Relaxed structures: R-3m Bi2Se3(0001) on Pm-3m BaZrO3(100)

6 cells of Bi2Se3(0001) on 5 of BaZrO3(100), with [1-210] along [010]; the film is strained by +1.1% and −2.7% in the plane and +1.0% along its normal. The learned potential PET-MAD placed the film on the substrate, for up to three pairs of terminations. DFT then relaxed up to 6 Å on each side of the interface, with the rest of the substrate held and the rest of the film rigid, and the same atoms of each slab alone.

The interface (25 Ba, 36 Bi, 75 O, 54 Se and 25 Zr atoms), relaxed in r2SCAN+rVV10:
215
Lattice="4.1947 0 0 0 20.9735 0 0 0 64" pbc="T T F"
O 0.002 2.095 7.746
O 2.101 4.192 7.747
O 0.002 6.289 7.746
O 2.101 8.387 7.747
O 0.002 10.484 7.746
O 2.101 12.582 7.747
O 0.002 14.679 7.746
O 2.101 16.776 7.747
O 0.002 18.873 7.746
O 2.101 20.971 7.747
Zr 2.095 2.093 7.774
Zr 2.095 6.288 7.774
Zr 2.095 10.483 7.774
Zr 2.095 14.677 7.774
Zr 2.095 18.872 7.774
Ba 4.193 4.192 9.681
Ba 4.193 8.387 9.681
Ba 4.193 12.581 9.681
Ba 4.193 16.776 9.681
Ba 4.193 20.971 9.681
O 2.1 2.096 9.756
O 2.1 6.29 9.756
O 2.1 10.485 9.756
O 2.1 14.68 9.756
O 2.1 18.875 9.756
O 2.1 -0.001 11.868
O 0.001 2.095 11.867
Zr 2.095 2.096 11.876
O 2.1 4.194 11.868
O 0.001 6.289 11.867
Zr 2.095 6.291 11.876
O 2.1 8.388 11.868
O 0.001 10.484 11.867
Zr 2.095 10.486 11.876
O 2.1 12.583 11.868
O 0.001 14.679 11.867
Zr 2.095 14.68 11.876
O 2.1 16.778 11.868
O 0.001 18.873 11.867
Zr 2.095 18.875 11.876
Ba 0 0 13.951
O 2.097 2.097 13.951
Ba 0 4.195 13.951
O 2.097 6.292 13.951
Ba 0 8.389 13.951
O 2.097 10.487 13.951
Ba 0 12.584 13.951
O 2.097 14.681 13.951
Ba 0 16.779 13.951
O 2.097 18.876 13.951
O 2.097 0 16.049
O 0 2.097 16.049
Zr 2.097 2.097 16.049
O 2.097 4.195 16.049
O 0 6.292 16.049
Zr 2.097 6.292 16.049
O 2.097 8.389 16.049
O 0 10.487 16.049
Zr 2.097 10.487 16.049
O 2.097 12.584 16.049
O 0 14.681 16.049
Zr 2.097 14.681 16.049
O 2.097 16.779 16.049
O 0 18.876 16.049
Zr 2.097 18.876 16.049
Ba 0 0 18.146
O 2.097 2.097 18.146
Ba 0 4.195 18.146
O 2.097 6.292 18.146
Ba 0 8.389 18.146
O 2.097 10.487 18.146
Ba 0 12.584 18.146
O 2.097 14.681 18.146
Ba 0 16.779 18.146
O 2.097 18.876 18.146
O 2.097 0 20.243
O 0 2.097 20.243
Zr 2.097 2.097 20.243
O 2.097 4.195 20.243
O 0 6.292 20.243
Zr 2.097 6.292 20.243
O 2.097 8.389 20.243
O 0 10.487 20.243
Zr 2.097 10.487 20.243
O 2.097 12.584 20.243
O 0 14.681 20.243
Zr 2.097 14.681 20.243
O 2.097 16.779 20.243
O 0 18.876 20.243
Zr 2.097 18.876 20.243
Ba 4.194 0.001 22.316
O 2.091 2.091 22.334
Ba 4.194 4.198 22.315
O 2.1 6.288 22.329
Ba 4.194 8.389 22.315
O 2.099 10.492 22.329
Ba 4.194 12.58 22.316
O 2.091 14.69 22.333
Ba 4.194 16.775 22.317
O 2.106 18.878 22.336
O 4.186 2.088 24.447
O 2.095 4.191 24.438
O 0.002 6.287 24.439
O 2.1 8.389 24.432
O 0.001 10.492 24.439
O 2.094 12.588 24.44
O 4.186 14.691 24.447
O 2.098 -0.002 24.454
Zr 2.089 2.095 24.479
Zr 2.098 6.29 24.478
Zr 2.098 10.486 24.479
Zr 2.089 14.682 24.48
O 2.098 16.782 24.453
O 0.009 18.877 24.452
Zr 2.104 18.875 24.479
Ba 4.161 4.184 26.385
Ba 0.025 8.383 26.378
Ba 4.165 12.583 26.384
Ba 0.002 16.777 26.398
Ba 0.005 20.966 26.397
O 2.075 2.11 26.521
O 2.112 6.299 26.513
O 2.107 10.486 26.512
O 2.075 14.682 26.52
O 2.135 18.883 26.526
Se 3.127 1.42 29.549
Se 1.031 18.894 29.513
Se 1.058 4.914 29.614
Se 3.101 8.405 29.645
Se 1.059 11.902 29.625
Se 3.124 15.396 29.56
Bi 0.988 16.561 31.148
Bi 3.168 20.017 31.128
Bi 1.007 2.523 31.156
Bi 3.164 6.033 31.187
Bi 0.999 9.559 31.198
Bi 3.175 13.077 31.182
Se 1.016 0.173 33.104
Se 3.142 3.669 33.102
Se 1.036 7.175 33.103
Se 3.127 10.683 33.105
Se 1.035 14.18 33.108
Se 3.144 17.662 33.111
Bi 3.133 1.306 35.061
Bi 1.036 4.801 35.061
Bi 3.133 8.297 35.061
Bi 1.036 11.792 35.061
Bi 3.133 15.288 35.061
Bi 1.036 18.784 35.061
Se 1.034 2.446 36.637
Se 3.132 5.941 36.637
Se 1.034 9.437 36.637
Se 3.132 12.932 36.637
Se 1.034 16.428 36.637
Se 3.132 19.924 36.637
Se 1.04 0.187 39.407
Se 3.138 3.682 39.407
Se 1.04 7.178 39.407
Se 3.138 10.674 39.407
Se 1.04 14.169 39.407
Se 3.138 17.665 39.407
Bi 3.139 1.326 40.983
Bi 1.042 4.822 40.983
Bi 3.139 8.317 40.983
Bi 1.042 11.813 40.983
Bi 3.139 15.309 40.983
Bi 1.042 18.804 40.983
Se 1.039 2.481 42.934
Se 3.136 5.976 42.934
Se 1.039 9.472 42.934
Se 3.136 12.967 42.934
Se 1.039 16.463 42.934
Se 3.136 19.959 42.934
Bi 1.036 0.14 44.89
Bi 3.133 3.636 44.89
Bi 1.036 7.132 44.89
Bi 3.133 10.627 44.89
Bi 1.036 14.123 44.89
Bi 3.133 17.618 44.89
Se 3.132 1.28 46.466
Se 1.034 4.776 46.466
Se 3.132 8.271 46.466
Se 1.034 11.767 46.466
Se 3.132 15.263 46.466
Se 1.034 18.758 46.466
Se 1.04 2.517 49.236
Se 3.138 6.013 49.236
Se 1.04 9.508 49.236
Se 3.138 13.004 49.236
Se 1.04 16.5 49.236
Se 3.138 19.995 49.236
Bi 1.042 0.161 50.812
Bi 3.139 3.657 50.812
Bi 1.042 7.152 50.812
Bi 3.139 10.648 50.812
Bi 1.042 14.143 50.812
Bi 3.139 17.639 50.812
Se 3.14 1.289 52.741
Se 1.043 4.784 52.741
Se 3.14 8.28 52.741
Se 1.043 11.775 52.741
Se 3.14 15.271 52.741
Se 1.043 18.766 52.741
Bi 1.038 2.416 54.692
Bi 3.136 5.912 54.692
Bi 1.038 9.408 54.692
Bi 3.136 12.903 54.692
Bi 1.038 16.399 54.692
Bi 3.136 19.894 54.692
Se 1.04 0.06 56.249
Se 3.137 3.555 56.249
Se 1.04 7.051 56.249
Se 3.137 10.547 56.249
Se 1.04 14.042 56.249
Se 3.137 17.538 56.249

The strained slab of R-3m Bi2Se3(0001) alone (36 Bi and 54 Se atoms), relaxed in r2SCAN+rVV10:
90
Lattice="4.1947 0 0 0 20.9735 0 0 0 40.32" pbc="T T F"
Se 3.128 1.421 6.848
Se 1.032 4.918 6.846
Se 3.13 8.412 6.847
Se 1.034 18.899 6.849
Se 1.031 11.905 6.85
Se 3.13 15.401 6.85
Bi 1.028 2.559 8.403
Bi 3.127 6.055 8.403
Bi 1.031 9.548 8.405
Bi 3.127 13.043 8.405
Bi 1.031 16.541 8.403
Bi 3.129 20.037 8.404
Se 1.03 0.184 10.353
Se 3.124 3.681 10.351
Se 1.03 7.175 10.352
Se 3.128 10.67 10.352
Se 1.03 14.167 10.352
Se 3.128 17.662 10.351
Bi 3.123 1.304 12.285
Bi 1.026 4.799 12.285
Bi 3.123 8.295 12.285
Bi 1.026 11.791 12.285
Bi 3.123 15.286 12.285
Bi 1.026 18.782 12.285
Se 1.025 2.444 13.862
Se 3.122 5.939 13.862
Se 1.025 9.435 13.862
Se 3.122 12.931 13.862
Se 1.025 16.426 13.862
Se 3.122 19.922 13.862
Se 1.031 0.185 16.632
Se 3.128 3.681 16.632
Se 1.031 7.176 16.632
Se 3.128 10.672 16.632
Se 1.031 14.167 16.632
Se 3.128 17.663 16.632
Bi 3.13 1.324 18.208
Bi 1.032 4.82 18.208
Bi 3.13 8.316 18.208
Bi 1.032 11.811 18.208
Bi 3.13 15.307 18.208
Bi 1.032 18.802 18.208
Se 1.03 2.479 20.159
Se 3.127 5.974 20.159
Se 1.03 9.47 20.159
Se 3.127 12.966 20.159
Se 1.03 16.461 20.159
Se 3.127 19.957 20.159
Bi 1.026 0.139 22.114
Bi 3.123 3.634 22.114
Bi 1.026 7.13 22.114
Bi 3.123 10.625 22.114
Bi 1.026 14.121 22.114
Bi 3.123 17.617 22.114
Se 3.122 1.279 23.691
Se 1.025 4.774 23.691
Se 3.122 8.27 23.691
Se 1.025 11.765 23.691
Se 3.122 15.261 23.691
Se 1.025 18.756 23.691
Se 1.031 2.515 26.461
Se 3.128 6.011 26.461
Se 1.031 9.507 26.461
Se 3.128 13.002 26.461
Se 1.031 16.498 26.461
Se 3.128 19.993 26.461
Bi 1.032 0.159 28.037
Bi 3.13 3.655 28.037
Bi 1.032 7.15 28.037
Bi 3.13 10.646 28.037
Bi 1.032 14.142 28.037
Bi 3.13 17.637 28.037
Se 3.131 1.287 29.966
Se 1.033 4.782 29.966
Se 3.131 8.278 29.966
Se 1.033 11.773 29.966
Se 3.131 15.269 29.966
Se 1.033 18.765 29.966
Bi 1.029 2.415 31.917
Bi 3.126 5.91 31.917
Bi 1.029 9.406 31.917
Bi 3.126 12.901 31.917
Bi 1.029 16.397 31.917
Bi 3.126 19.893 31.917
Se 1.03 0.058 33.474
Se 3.128 3.554 33.474
Se 1.03 7.049 33.474
Se 3.128 10.545 33.474
Se 1.03 14.04 33.474
Se 3.128 17.536 33.474

The interface (25 Ba, 36 Bi, 75 O, 54 Se and 25 Zr atoms), relaxed in r2SCAN+rVV10:
215
Lattice="4.1947 0 0 0 20.9735 0 0 0 61.44" pbc="T T F"
O 2.089 2.092 6.546
O 2.089 6.287 6.546
O 2.089 10.481 6.546
O 2.089 14.676 6.546
O 2.089 18.871 6.546
Ba 0.007 0.002 6.696
Ba 0.007 4.197 6.696
Ba 0.007 8.392 6.696
Ba 0.007 12.586 6.696
Ba 0.007 16.781 6.696
Zr 2.098 2.097 8.588
O 4.193 2.091 8.614
O 2.095 4.192 8.614
Zr 2.098 6.291 8.588
O 4.193 6.285 8.614
O 2.095 8.387 8.614
Zr 2.098 10.486 8.588
O 4.193 10.48 8.614
O 2.095 12.582 8.614
Zr 2.098 14.681 8.588
O 4.193 14.675 8.614
O 2.095 16.776 8.614
Zr 2.098 18.876 8.588
O 4.193 18.869 8.614
O 2.095 20.971 8.614
O 2.097 2.096 10.738
O 2.097 6.29 10.738
O 2.097 10.485 10.738
O 2.097 14.68 10.738
O 2.097 18.875 10.738
Ba 0 -0.001 10.761
Ba 0 4.194 10.761
Ba 0 8.389 10.761
Ba 0 12.583 10.761
Ba 0 16.778 10.761
O 2.097 0 12.828
O 0 2.097 12.828
Zr 2.097 2.097 12.828
O 2.097 4.195 12.828
O 0 6.292 12.828
Zr 2.097 6.292 12.828
O 2.097 8.389 12.828
O 0 10.487 12.828
Zr 2.097 10.487 12.828
O 2.097 12.584 12.828
O 0 14.681 12.828
Zr 2.097 14.681 12.828
O 2.097 16.779 12.828
O 0 18.876 12.828
Zr 2.097 18.876 12.828
Ba 0 0 14.925
O 2.097 2.097 14.925
Ba 0 4.195 14.925
O 2.097 6.292 14.925
Ba 0 8.389 14.925
O 2.097 10.487 14.925
Ba 0 12.584 14.925
O 2.097 14.681 14.925
Ba 0 16.779 14.925
O 2.097 18.876 14.925
O 2.097 0 17.023
O 0 2.097 17.023
Zr 2.097 2.097 17.023
O 2.097 4.195 17.023
O 0 6.292 17.023
Zr 2.097 6.292 17.023
O 2.097 8.389 17.023
O 0 10.487 17.023
Zr 2.097 10.487 17.023
O 2.097 12.584 17.023
O 0 14.681 17.023
Zr 2.097 14.681 17.023
O 2.097 16.779 17.023
O 0 18.876 17.023
Zr 2.097 18.876 17.023
Ba 0 0 19.12
O 2.097 2.097 19.12
Ba 0 4.195 19.12
O 2.097 6.292 19.12
Ba 0 8.389 19.12
O 2.097 10.487 19.12
Ba 0 12.584 19.12
O 2.097 14.681 19.12
Ba 0 16.779 19.12
O 2.097 18.876 19.12
O 2.098 -0.001 21.197
O 0.004 2.098 21.197
Zr 2.1 2.097 21.197
O 2.098 4.196 21.198
Zr 2.095 6.29 21.198
O 4.191 6.298 21.202
O 2.097 8.392 21.207
O 0.002 10.49 21.208
Zr 2.099 10.486 21.199
O 2.099 12.584 21.211
O 0.003 14.678 21.208
Zr 2.1 14.683 21.199
O 2.098 16.777 21.204
Zr 2.095 18.878 21.197
O 4.192 18.871 21.201
O 2.12 2.094 23.308
O 2.078 6.281 23.316
O 2.105 10.483 23.327
O 2.111 14.691 23.326
O 2.078 18.886 23.313
Ba 0.001 0.004 23.38
Ba 4.194 4.188 23.381
Ba 4.192 8.38 23.388
Ba 0.008 12.587 23.391
Ba 4.194 16.79 23.385
O 2.102 0.003 25.318
O 0.028 2.097 25.27
Zr 2.108 2.095 25.303
O 2.103 4.189 25.313
Zr 2.083 6.282 25.306
O 4.169 6.3 25.303
O 2.08 8.384 25.299
Zr 2.106 10.482 25.308
O 2.123 12.586 25.294
O 0.018 14.674 25.343
Zr 2.107 14.69 25.309
O 2.085 16.786 25.305
Zr 2.088 18.885 25.306
O 4.17 18.869 25.291
O 0.01 10.492 25.352
Se 3.159 9.052 28.245
Se 1.037 12.499 28.233
Se 3.142 15.947 28.235
Se 3.113 2.025 28.268
Se 1.09 5.56 28.265
Se 1.098 19.453 28.253
Bi 1.106 3.188 29.832
Bi 3.142 6.707 29.835
Bi 1.048 10.172 29.836
Bi 3.142 13.612 29.828
Bi 1.1 17.088 29.816
Bi 3.104 20.617 29.82
Se 1.097 0.791 31.741
Se 3.122 4.289 31.759
Se 1.079 7.775 31.791
Se 3.16 11.263 31.809
Se 1.05 14.762 31.792
Se 3.134 18.261 31.756
Bi 3.157 1.905 33.724
Bi 1.06 5.401 33.724
Bi 3.157 8.896 33.724
Bi 1.06 12.392 33.724
Bi 3.157 15.888 33.724
Bi 1.06 19.383 33.724
Se 1.059 3.045 35.3
Se 3.156 6.541 35.3
Se 1.059 10.036 35.3
Se 3.156 13.532 35.3
Se 1.059 17.027 35.3
Se 3.156 20.523 35.3
Se 1.064 0.786 38.07
Se 3.162 4.282 38.07
Se 1.064 7.777 38.07
Se 3.162 11.273 38.07
Se 1.064 14.769 38.07
Se 3.162 18.264 38.07
Bi 3.163 1.926 39.646
Bi 1.066 5.421 39.646
Bi 3.163 8.917 39.646
Bi 1.066 12.413 39.646
Bi 3.163 15.908 39.646
Bi 1.066 19.404 39.646
Se 1.063 3.08 41.597
Se 3.16 6.576 41.597
Se 1.063 10.071 41.597
Se 3.16 13.567 41.597
Se 1.063 17.062 41.597
Se 3.16 20.558 41.597
Bi 1.06 0.74 43.553
Bi 3.157 4.236 43.553
Bi 1.06 7.731 43.553
Bi 3.157 11.227 43.553
Bi 1.06 14.722 43.553
Bi 3.157 18.218 43.553
Se 3.156 1.88 45.129
Se 1.059 5.375 45.129
Se 3.156 8.871 45.129
Se 1.059 12.367 45.129
Se 3.156 15.862 45.129
Se 1.059 19.358 45.129
Se 1.064 3.117 47.899
Se 3.162 6.612 47.899
Se 1.064 10.108 47.899
Se 3.162 13.603 47.899
Se 1.064 17.099 47.899
Se 3.162 20.595 47.899
Bi 1.066 0.76 49.475
Bi 3.163 4.256 49.475
Bi 1.066 7.752 49.475
Bi 3.163 11.247 49.475
Bi 1.066 14.743 49.475
Bi 3.163 18.238 49.475
Se 3.164 1.888 51.404
Se 1.067 5.384 51.404
Se 3.164 8.879 51.404
Se 1.067 12.375 51.404
Se 3.164 15.87 51.404
Se 1.067 19.366 51.404
Bi 1.063 3.016 53.355
Bi 3.16 6.511 53.355
Bi 1.063 10.007 53.355
Bi 3.16 13.503 53.355
Bi 1.063 16.998 53.355
Bi 3.16 20.494 53.355
Se 1.064 0.659 54.912
Se 3.161 4.155 54.912
Se 1.064 7.651 54.912
Se 3.161 11.146 54.912
Se 1.064 14.642 54.912
Se 3.161 18.137 54.912
